Relaxed surfaces of La3Al (Pm-3m)

Miller indices refer to the conventional cell with roughly a = 5.0 Å. A slab's termination, or an adsorbate's site, needn't be the most stable one. Unless it was free, the lattice is the bulk crystal's, which may come from another functional.

A (111) slab (5 Al and 15 La atoms), relaxed in r2SCAN:
20
Lattice="7.0504 0 0 3.5252 6.1059 0 0 0 27.1533" pbc="T T F"
La 1.888 1.09 7.827
La 5.163 1.09 7.827
La 3.525 3.926 7.827
Al 7.05 4.071 8.08
Al 3.525 2.035 10.599
La 7.05 2.038 10.675
La 5.29 5.087 10.675
La 8.811 5.087 10.675
Al 0 0 13.577
La 3.525 0 13.577
La 1.763 3.053 13.577
La 5.288 3.053 13.577
La 1.765 1.019 16.478
La 5.286 1.019 16.478
La 3.525 4.068 16.478
Al 7.05 4.071 16.555
Al 3.525 2.035 19.073
La 7.05 2.18 19.326
La 5.413 5.016 19.326
La 8.688 5.016 19.326

A (100) slab (3 Al and 9 La atoms), relaxed in r2SCAN with the first 4 atoms held:
12
Lattice="4.9854 0 0 0 4.9854 0 0 0 28.1035" pbc="T T F"
Al 0 0 12.805
La 2.493 2.493 12.805
La 2.493 0 15.298
La 0 2.493 15.298
La 2.493 2.493 7.429
Al 0 0 8.034
La 2.493 0 10.191
La 0 2.493 10.191
La 2.493 2.493 17.745
Al 0 0 17.938
La 2.493 0 20.223
La 0 2.493 20.223

A (110) slab (8 Al and 24 La atoms), relaxed in r2SCAN:
32
Lattice="7.0504 0 0 0 9.9708 0 0 0 29.7409" pbc="T T F"
La 1.587 7.478 8.19
La 5.464 7.478 8.19
La 3.525 0.289 9.458
La 3.525 4.696 9.458
Al 0 5.19 9.808
Al 0 9.766 9.808
La 1.764 2.493 11.349
La 5.287 2.493 11.349
La 1.938 7.478 11.345
La 5.112 7.478 11.345
Al 3.525 0.072 13.033
Al 3.525 4.913 13.033
La 0 0.111 13.181
La 0 4.875 13.181
La 1.707 7.478 14.811
La 5.343 7.478 14.811
La 1.818 2.493 14.93
La 5.232 2.493 14.93
La 3.525 5.096 16.559
La 3.525 9.86 16.559
Al 0 5.058 16.707
Al 0 9.899 16.707
La 1.587 2.493 18.396
La 5.463 2.493 18.396
La 1.761 7.478 18.391
La 5.289 7.478 18.391
Al 3.525 0.205 19.933
Al 3.525 4.781 19.933
La 0 5.275 20.282
La 0 9.682 20.282
La 1.938 2.493 21.551
La 5.112 2.493 21.551

A (211) slab (14 Al and 42 La atoms), relaxed in r2SCAN:
56
Lattice="7.0504 0 0 0 17.27 0 0 0 29.887" pbc="T T F"
La 1.768 0.159 7.974
La 5.282 0.159 7.974
La 3.525 2.652 8.68
La 3.525 10.663 8.715
Al 0 2.755 9.063
Al 0 11.474 9.269
La 1.728 5.875 9.932
La 5.322 5.875 9.932
La 1.713 14.16 9.854
La 5.338 14.16 9.854
Al 3.525 0.046 10.746
La 0 8.562 10.668
La 0 17.227 10.868
Al 3.525 8.547 11.063
La 1.81 2.916 11.822
La 5.24 2.916 11.822
La 1.916 11.556 11.855
La 5.135 11.556 11.855
Al 0 5.8 12.811
Al 0 14.39 12.806
La 3.525 14.688 12.879
La 3.525 5.854 12.966
La 1.725 0.036 13.956
La 5.326 0.036 13.956
La 1.733 8.674 13.981
La 5.318 8.674 13.981
La 0 2.878 14.944
Al 3.525 2.878 14.944
La 0 11.513 14.944
Al 3.525 11.513 14.944
La 1.725 5.72 15.931
La 5.326 5.72 15.931
La 1.733 14.353 15.906
La 5.318 14.353 15.906
La 3.525 17.172 16.921
La 3.525 8.338 17.008
Al 0 8.637 17.081
Al 0 17.227 17.076
La 1.916 11.471 18.032
La 5.135 11.471 18.032
La 1.81 2.841 18.065
La 5.24 2.841 18.065
Al 3.525 14.479 18.824
La 0 5.8 19.019
Al 3.525 5.71 19.141
La 0 14.464 19.219
La 1.713 8.866 20.033
La 5.338 8.866 20.033
La 1.728 17.152 19.955
La 5.322 17.152 19.955
Al 0 11.553 20.618
Al 0 3.002 20.824
La 3.525 3.105 21.207
La 3.525 12.363 21.172
La 1.768 5.597 21.913
La 5.282 5.597 21.913
